Relaxed structures from a DFT study of interstitial H at the intrinsic stacking fault on (111) in GaAs (F-43m)

They can include metastable forms, forms that only their symmetry keeps from distorting, and reference structures, such as a clean host or a free molecule. Many lattices were held, and may come from another functional. Learned potentials proposed many of the starting structures, and made any amorphous part.

A periodic cell with the fault and a point defect at one site (96 As, 96 Ga and 1 H atoms, charge +1), relaxed in r2SCAN:
193
Lattice="12.0318 -6.9465 0 0 13.8931 0 0 0 26.2312" pbc="T T T"
As 12.03 -6.945 2.439
As 6.014 -3.473 2.438
As 10.025 -3.473 2.44
As 4.009 0.001 2.439
As 8.02 0 2.439
As 12.031 -0.001 2.44
As 2.004 3.474 2.439
As 6.015 3.473 2.44
As 10.025 3.474 2.438
As 4.01 6.945 2.44
As 8.02 6.947 2.44
As 2.004 10.423 2.442
Ga 8.019 -4.631 3.252
Ga 2.003 -1.155 3.255
Ga 6.015 -1.158 3.253
Ga 10.026 -1.159 3.255
Ga -0.001 2.316 3.254
Ga 4.009 2.316 3.254
Ga 8.02 2.315 3.252
Ga 12.03 2.314 3.252
Ga 2.004 5.789 3.255
Ga 6.015 5.787 3.255
Ga 10.026 5.789 3.253
Ga 4.009 9.261 3.251
As 6.017 -1.162 5.709
As 10.028 -1.163 5.711
As -0.001 2.312 5.71
As 4.011 2.311 5.71
As 8.024 2.311 5.707
As 2.006 5.784 5.712
As 6.015 5.783 5.711
As 10.025 5.785 5.708
As 0 9.255 5.707
As 4.012 9.256 5.705
As 8.019 9.259 5.707
As 2.004 12.731 5.71
Ga 8.023 -2.32 6.522
Ga 2.005 1.154 6.522
Ga 6.02 1.155 6.518
Ga 10.027 1.152 6.522
Ga 0.002 4.626 6.525
Ga 4.01 4.626 6.525
Ga 8.021 4.626 6.522
Ga 2.007 8.101 6.521
Ga 6.016 8.099 6.521
Ga 10.024 8.102 6.518
Ga -0.001 11.57 6.516
Ga 4.012 11.57 6.515
As 8.024 -2.323 8.979
As 2.007 1.146 8.98
As 10.027 1.148 8.979
As 6.023 1.155 8.974
As 0.004 4.625 8.985
As 4.01 4.625 8.985
As 8.021 4.623 8.979
As 12.03 4.615 8.971
As 2.007 8.1 8.978
As 6.018 8.096 8.978
As 10.021 8.101 8.973
As 4.014 11.562 8.97
Ga 10.03 -3.478 9.8
Ga 4.024 -0.016 9.772
Ga 8.024 -0.009 9.797
Ga 2.007 3.462 9.799
Ga 6.016 3.469 9.8
Ga 10.025 3.463 9.795
Ga 0.004 6.944 9.796
Ga 4.012 6.944 9.796
Ga 8.023 6.938 9.797
Ga 12.022 6.931 9.772
Ga 2.007 10.415 9.795
Ga 6.021 10.411 9.795
As 4.037 -0.026 12.24
As 12.009 6.92 12.24
As 10.029 -3.476 12.276
As 8.021 -0.008 12.27
As 2.007 3.459 12.287
As 6.018 3.471 12.276
As 10.022 3.462 12.266
As 0.005 6.95 12.269
As 4.009 6.949 12.269
As 8.025 6.94 12.27
As 2.008 10.417 12.269
As 6.024 10.409 12.266
Ga 2.006 1.109 12.978
Ga 8.021 -2.32 13.098
Ga 6.019 1.155 13.089
Ga 10.024 1.151 13.093
Ga 0.005 4.636 13.076
Ga 4.01 4.635 13.077
Ga 8.025 4.627 13.098
Ga 12.025 4.613 13.088
Ga 2.007 8.106 13.098
Ga 6.022 8.097 13.093
Ga 10.027 8.101 13.089
Ga 4.02 11.56 13.089
As 2.006 0.792 15.445
As 10.025 -5.786 15.562
As 8.029 -2.315 15.568
As 11.974 -2.257 15.558
As 6.025 1.162 15.562
As 10.004 1.166 15.563
As 8.019 4.634 15.568
As 12.015 4.583 15.561
As 4.073 4.686 15.558
As 2.008 8.111 15.569
As 6.041 8.114 15.563
As 4.031 11.538 15.563
H 1.977 2.246 15.932
Ga 6.04 -3.482 16.403
Ga 10.012 -3.484 16.422
Ga 4.103 -0.072 16.425
Ga 8.024 -0.006 16.403
Ga 12.012 0.062 16.408
Ga 6.038 3.464 16.422
Ga 10.006 3.463 16.403
Ga 8.024 6.944 16.403
Ga 11.945 6.865 16.422
Ga 4.036 7.006 16.408
Ga 2.009 10.418 16.404
Ga 2.008 4.004 16.579
As 6.018 -3.461 18.854
As 10.015 -3.457 18.863
As 0.002 0.005 18.86
As 4.013 0.007 18.863
As 8.021 0.012 18.853
As 12.029 0.02 18.86
As 2.007 3.505 18.93
As 6.032 3.491 18.863
As 10.028 3.485 18.854
As 4.017 6.966 18.86
As 8.025 6.959 18.854
As 2.007 10.427 18.854
Ga 8.013 -4.623 19.684
Ga 12.002 -4.625 19.676
Ga 2.007 -1.157 19.68
Ga 6.025 -1.15 19.684
Ga 10.025 -1.138 19.682
Ga 4.046 2.324 19.677
Ga 8.033 2.323 19.683
Ga 2.007 5.847 19.72
Ga 6.022 5.808 19.683
Ga 10.022 5.797 19.684
Ga 0 9.281 19.683
Ga 4.015 9.281 19.683
As 8.021 -4.623 22.133
As 2.006 -1.151 22.129
As 6.017 -1.15 22.132
As 10.025 -1.148 22.131
As 0.001 2.322 22.127
As 4.01 2.323 22.127
As 8.023 2.324 22.132
As 6.018 5.799 22.132
As 10.026 5.797 22.133
As -0.001 9.273 22.133
As 4.012 9.273 22.133
As 2.005 5.809 22.158
Ga 12.026 -2.308 22.95
Ga 2.006 1.163 22.947
Ga 6.018 1.165 22.949
Ga 10.025 -5.781 22.95
Ga 4.012 -2.307 22.951
Ga 8.021 -2.308 22.951
Ga 10.027 1.166 22.952
Ga 4.016 4.639 22.951
Ga 8.021 4.638 22.951
Ga 2.006 8.127 22.963
Ga 6.016 8.113 22.953
Ga -0.001 11.586 22.951
As 10.026 -5.782 25.401
As 4.009 -2.309 25.402
As 8.02 -2.31 25.401
As 2.005 1.164 25.399
As 6.015 1.163 25.4
As 10.026 1.163 25.403
As -0.001 4.635 25.401
As 4.011 4.635 25.401
As 8.02 4.636 25.402
As 2.005 8.113 25.41
As 6.016 8.109 25.403
As 0 11.584 25.402
Ga 6.015 -3.468 26.217
Ga 10.025 -3.468 26.218
Ga 0 0.005 26.217
Ga 4.01 0.005 26.217
Ga 8.021 0.004 26.217
Ga 12.031 0.003 26.219
Ga 2.005 3.478 26.217
Ga 6.016 3.477 26.218
Ga 10.026 3.479 26.217
Ga 4.011 6.95 26.219
Ga 8.021 6.951 26.218
Ga 2.004 10.428 26.222

A periodic cell with the fault and a point defect at one site (96 As, 96 Ga and 1 H atoms, charge +1), relaxed in r2SCAN:
193
Lattice="12.0318 -6.9465 0 0 13.8931 0 0 0 26.2312" pbc="T T T"
As 6.015 -3.471 2.435
As 10.026 -3.471 2.44
As 0 0.002 2.437
As 4.011 0.002 2.436
As 8.02 0.003 2.435
As 2.005 3.476 2.436
As 6.016 3.476 2.44
As 10.028 3.476 2.435
As -0.001 6.948 2.436
As 4.011 6.948 2.435
As 8.022 6.95 2.435
As 2.005 10.422 2.44
Ga 8.019 -4.628 3.248
Ga 2.006 -1.154 3.249
Ga 6.017 -1.156 3.248
Ga 10.025 -1.154 3.248
Ga 0.001 2.317 3.249
Ga 4.01 2.318 3.249
Ga 8.024 2.319 3.248
Ga 2.005 5.792 3.248
Ga 6.018 5.793 3.248
Ga 10.026 5.791 3.248
Ga 0 9.262 3.247
Ga 4.011 9.262 3.248
As 8.018 -4.627 5.704
As 2.007 -1.158 5.706
As 6.018 -1.156 5.705
As 10.023 -1.153 5.704
As 0 2.318 5.706
As 4.013 2.318 5.706
As 8.027 2.32 5.704
As 2.007 5.791 5.705
As 6.022 5.793 5.704
As 10.027 5.79 5.705
As 0.001 9.259 5.704
As 4.012 9.258 5.704
Ga 10.023 -5.785 6.508
Ga 8.022 -2.313 6.52
Ga 12.029 -2.31 6.508
Ga 2.007 1.16 6.511
Ga 6.023 1.162 6.508
Ga 10.029 1.16 6.522
Ga 4.017 4.637 6.508
Ga 8.024 4.633 6.52
Ga 2.007 8.105 6.52
Ga 6.018 8.106 6.522
Ga 0.001 11.574 6.508
Ga 4.014 11.573 6.508
As 10.013 -5.782 8.964
As 8.022 -2.314 8.979
As 12.021 -2.305 8.964
As 2.008 1.159 8.978
As 6.034 1.164 8.964
As 10.029 1.159 8.98
As 4.026 4.642 8.964
As 8.025 4.633 8.978
As 2.007 8.103 8.979
As 6.018 8.105 8.98
As -0.001 11.562 8.964
As 4.015 11.562 8.964
Ga 4.039 -0.015 9.746
Ga 2.008 3.504 9.745
Ga 12.009 6.933 9.745
Ga 6.022 -3.475 9.802
Ga 10.027 -3.471 9.794
Ga 8.028 -0.001 9.802
Ga 6.02 3.475 9.794
Ga 10.025 3.471 9.802
Ga 8.019 6.946 9.802
Ga 0.002 6.951 9.802
Ga 4.014 6.952 9.802
Ga 2.007 10.418 9.794
As 4.077 -0.038 12.231
As 2.007 3.546 12.23
As 11.971 6.91 12.23
As 6.018 -3.475 12.274
As 10.016 -3.467 12.267
As 8.025 0.001 12.274
As 6.029 3.48 12.267
As 10.028 3.472 12.274
As 0.001 6.946 12.275
As 4.014 6.947 12.274
As 8.022 6.947 12.274
As 2.006 10.405 12.267
Ga 2.009 1.157 12.533
Ga 10.008 -5.767 13.108
Ga 8.013 -2.31 13.11
Ga 12.004 -2.31 13.109
Ga 6.039 1.18 13.108
Ga 10.029 1.157 13.108
Ga 4.041 4.638 13.109
Ga 8.031 4.636 13.11
Ga 2.007 8.093 13.11
Ga 6.017 8.104 13.108
Ga 0.01 11.548 13.108
Ga 4.003 11.547 13.108
H 1.993 1.184 14.413
As 10.016 -5.782 15.574
As 8.023 -2.315 15.575
As 12.023 -2.31 15.575
As 6.028 1.164 15.574
As 10.028 1.158 15.574
As 4.021 4.637 15.575
As 8.021 4.631 15.575
As 2.006 8.105 15.575
As 6.017 8.105 15.574
As 0.001 11.566 15.574
As 4.011 11.565 15.574
As 2.006 1.16 15.951
Ga 6.024 -3.478 16.403
Ga 10.023 -3.47 16.412
Ga 8.031 -0.003 16.404
Ga 6.021 3.476 16.412
Ga 10.019 3.469 16.404
Ga 8.013 6.943 16.403
Ga 0 6.955 16.403
Ga 4.013 6.956 16.404
Ga 2.006 10.415 16.412
Ga 4.101 -0.05 16.461
Ga 2.007 3.577 16.468
Ga 11.944 6.896 16.462
As 6.016 -3.473 18.855
As 10.022 -3.47 18.859
As 4.026 -0.009 18.898
As 8.022 0 18.855
As 2.005 3.495 18.904
As 6.018 3.476 18.859
As 10.024 3.474 18.855
As -0.001 6.949 18.855
As 4.01 6.949 18.855
As 8.019 6.947 18.855
As 12.014 6.937 18.9
As 2.004 10.416 18.859
Ga 12.021 -4.625 19.688
Ga 6.036 -1.168 19.699
Ga 10.028 -1.153 19.677
Ga 4.02 2.322 19.688
Ga 8.023 2.314 19.677
Ga 12.028 2.316 19.677
Ga 2.005 5.815 19.701
Ga 6.014 5.792 19.677
Ga 10.006 5.779 19.7
Ga 4.014 9.263 19.677
Ga 8.018 9.26 19.677
Ga 2.005 12.725 19.687
As 8.019 -4.63 22.128
As 12.029 -4.629 22.136
As 2.004 -1.158 22.136
As 6.021 -1.16 22.144
As 10.026 -1.156 22.129
As 4.011 2.317 22.136
As 8.02 2.316 22.129
As 12.03 2.317 22.128
As 2.004 5.799 22.145
As 6.014 5.791 22.128
As 10.018 5.786 22.145
As 4.01 9.264 22.128
Ga 10.022 -5.787 22.95
Ga 4.011 -2.316 22.949
Ga 12.029 -2.311 22.95
Ga 2.004 1.159 22.948
Ga 6.018 1.159 22.95
Ga 10.025 1.16 22.946
Ga 4.011 4.635 22.95
Ga 12.029 4.63 22.95
Ga 6.014 8.106 22.946
Ga 8.026 -2.318 22.953
Ga 8.013 4.629 22.953
Ga 2.004 8.114 22.954
As 10.025 -5.786 25.401
As 4.009 -2.314 25.401
As 8.022 -2.315 25.403
As 12.03 -2.313 25.401
As 2.004 1.16 25.4
As 6.015 1.16 25.401
As 10.025 1.16 25.398
As 4.01 4.633 25.401
As 8.017 4.631 25.403
As 2.004 8.11 25.404
As 6.015 8.106 25.398
As -0.001 11.579 25.401
Ga 6.015 -3.472 26.213
Ga 10.027 -3.472 26.218
Ga -0.001 0.002 26.214
Ga 4.01 0.002 26.213
Ga 8.021 0.002 26.213
Ga 2.004 3.476 26.213
Ga 6.014 3.475 26.218
Ga 10.025 3.475 26.213
Ga -0.001 6.949 26.213
Ga 4.01 6.949 26.213
Ga 8.02 6.949 26.213
Ga 2.005 10.424 26.218

A periodic cell with the fault and a point defect at one site (96 As, 96 Ga and 1 H atoms, charge +1), relaxed in r2SCAN:
193
Lattice="12.0318 -6.9465 0 0 13.8931 0 0 0 26.2312" pbc="T T T"
As 6.021 -3.474 2.447
As 10.028 -3.472 2.444
As 0.002 0.002 2.443
As 4.013 0.001 2.444
As 8.023 0.001 2.439
As 2.008 3.475 2.444
As 6.015 3.473 2.447
As 10.028 3.474 2.444
As 4.013 6.948 2.439
As 8.023 6.948 2.444
As 0.002 6.952 2.447
As 2.007 10.421 2.444
Ga 8.025 -4.631 3.262
Ga 2.008 -1.156 3.257
Ga 6.02 -1.156 3.256
Ga 10.028 -1.155 3.255
Ga 0.002 2.318 3.257
Ga 4.011 2.316 3.262
Ga 8.023 2.316 3.256
Ga 2.008 5.792 3.255
Ga 6.017 5.79 3.256
Ga 10.029 5.79 3.257
Ga 0.002 9.265 3.261
Ga 4.013 9.263 3.255
As 8.023 -4.63 5.715
As 2.007 -1.156 5.711
As 6.018 -1.155 5.709
As 10.027 -1.156 5.709
As 0.002 2.317 5.711
As 4.012 2.317 5.715
As 8.023 2.316 5.709
As 2.008 5.79 5.709
As 6.017 5.791 5.709
As 10.028 5.79 5.711
As 0.002 9.264 5.715
As 4.012 9.263 5.709
Ga 10.029 -5.788 6.524
Ga 4.014 -2.315 6.519
Ga 8.022 -2.313 6.522
Ga 2.006 1.159 6.524
Ga 6.02 1.16 6.523
Ga 10.028 1.158 6.522
Ga 0.002 4.634 6.518
Ga 4.014 4.634 6.523
Ga 8.022 4.632 6.519
Ga 2.008 8.104 6.522
Ga 6.016 8.106 6.523
Ga 0.002 11.58 6.524
As 10.026 -5.787 8.981
As 4.016 -2.317 8.973
As 8.02 -2.312 8.977
As 2.008 1.16 8.981
As 6.02 1.16 8.977
As 10.026 1.156 8.977
As 0.001 4.637 8.973
As 4.014 4.635 8.977
As 8.018 4.63 8.973
As 2.007 8.102 8.977
As 6.013 8.106 8.977
As 0.001 11.577 8.981
Ga 6.02 -3.473 9.798
Ga 10.027 -3.466 9.786
Ga 0.001 0.001 9.79
Ga 4.018 -0.002 9.786
Ga 8.023 0.001 9.801
Ga 2.007 3.481 9.785
Ga 6.015 3.473 9.798
Ga 10.022 3.471 9.786
Ga 4.012 6.948 9.801
Ga 8.017 6.945 9.786
Ga 0.001 6.95 9.798
Ga 2.012 10.418 9.786
As 6.02 -3.474 12.27
As 10.026 -3.456 12.255
As 0.001 0.001 12.271
As 4.027 -0.006 12.254
As 8.022 0.001 12.273
As 2.007 3.491 12.254
As 6.013 3.472 12.27
As 10.014 3.464 12.255
As 4.011 6.947 12.273
As 8.007 6.941 12.255
As 0.001 6.951 12.27
As 2.02 10.411 12.255
Ga 10 -5.773 13.039
Ga 2.033 1.174 13.038
Ga 0.001 11.547 13.039
Ga 4.015 -2.317 13.086
Ga 8.019 -2.312 13.097
Ga 6.02 1.159 13.097
Ga 10.026 1.155 13.097
Ga 0 4.636 13.086
Ga 4.013 4.634 13.097
Ga 8.018 4.629 13.086
Ga 2.007 8.101 13.097
Ga 6.013 8.105 13.097
As 9.965 -5.751 15.522
As 2.071 1.196 15.521
As 0.002 11.505 15.523
As 4.028 -2.323 15.557
As 8.027 -2.313 15.57
As 6.017 1.156 15.569
As 10.026 1.161 15.569
As 4.009 4.633 15.569
As 8.008 4.624 15.557
As 0.002 4.65 15.557
As 2.009 8.108 15.569
As 6.018 8.103 15.569
Ga 0.002 0.001 15.816
Ga 6.03 -3.479 16.398
Ga 10.044 -3.441 16.396
Ga 4.032 -0.026 16.396
Ga 8.023 0.002 16.397
Ga 1.993 3.504 16.396
Ga 6.006 3.468 16.398
Ga 9.995 3.472 16.396
Ga 4.013 6.948 16.396
Ga 8.004 6.921 16.395
Ga 0.002 6.962 16.398
Ga 2.042 10.418 16.396
H 0.012 0.021 17.693
As 6.019 -3.472 18.85
As 4.022 0.006 18.85
As 6.017 3.474 18.85
As 10.029 3.465 18.85
As 8.014 6.953 18.849
As 10.021 -3.466 18.851
As 8.024 0.002 18.85
As 2.015 3.48 18.85
As 0.002 6.949 18.85
As 4.013 6.948 18.85
As 2.008 10.412 18.85
As 0.003 0.003 19.229
Ga 8.019 -4.626 19.682
Ga 2.096 -1.206 19.743
Ga 6.027 -1.16 19.676
Ga 10.028 -1.147 19.677
Ga 4.017 2.32 19.682
Ga 8.016 2.313 19.677
Ga 0.003 2.42 19.746
Ga 9.941 5.74 19.741
Ga 2.009 5.799 19.676
Ga 6.01 5.787 19.676
Ga 0.003 9.259 19.682
Ga 4.021 9.259 19.677
As 8.021 -4.628 22.131
As 6.02 -1.157 22.129
As 10.029 -1.154 22.13
As 4.015 2.319 22.131
As 8.022 2.317 22.129
As 2.007 5.792 22.129
As 6.017 5.79 22.129
As 0.002 9.26 22.131
As 4.015 9.263 22.13
As 2.025 -1.166 22.179
As 0.002 2.338 22.181
As 10.012 5.781 22.178
Ga 10.018 -5.781 22.964
Ga 4.035 -2.326 22.976
Ga 8.025 -2.311 22.951
Ga 2.018 1.165 22.965
Ga 6.02 1.157 22.951
Ga 10.026 1.16 22.951
Ga 4.012 4.635 22.951
Ga 8.003 4.621 22.975
Ga 0.003 4.658 22.977
Ga 2.011 8.106 22.951
Ga 6.017 8.103 22.951
Ga 0.003 11.567 22.964
As 10.026 -5.787 25.412
As 4.02 -2.319 25.42
As 8.023 -2.314 25.402
As 2.009 1.16 25.412
As 6.017 1.158 25.402
As 10.028 1.159 25.402
As 0.002 4.641 25.42
As 4.012 4.632 25.402
As 8.016 4.628 25.42
As 2.007 8.106 25.402
As 6.018 8.105 25.402
As 0.002 11.577 25.412
Ga 6.025 -3.476 26.228
Ga 10.027 -3.469 26.224
Ga 0.002 0.001 26.223
Ga 4.016 0.001 26.224
Ga 8.023 0.001 26.219
Ga 2.009 3.478 26.224
Ga 6.011 3.471 26.228
Ga 10.027 3.472 26.224
Ga 4.013 6.948 26.219
Ga 8.02 6.947 26.224
Ga 0.002 6.956 26.228
Ga 2.009 10.418 26.224
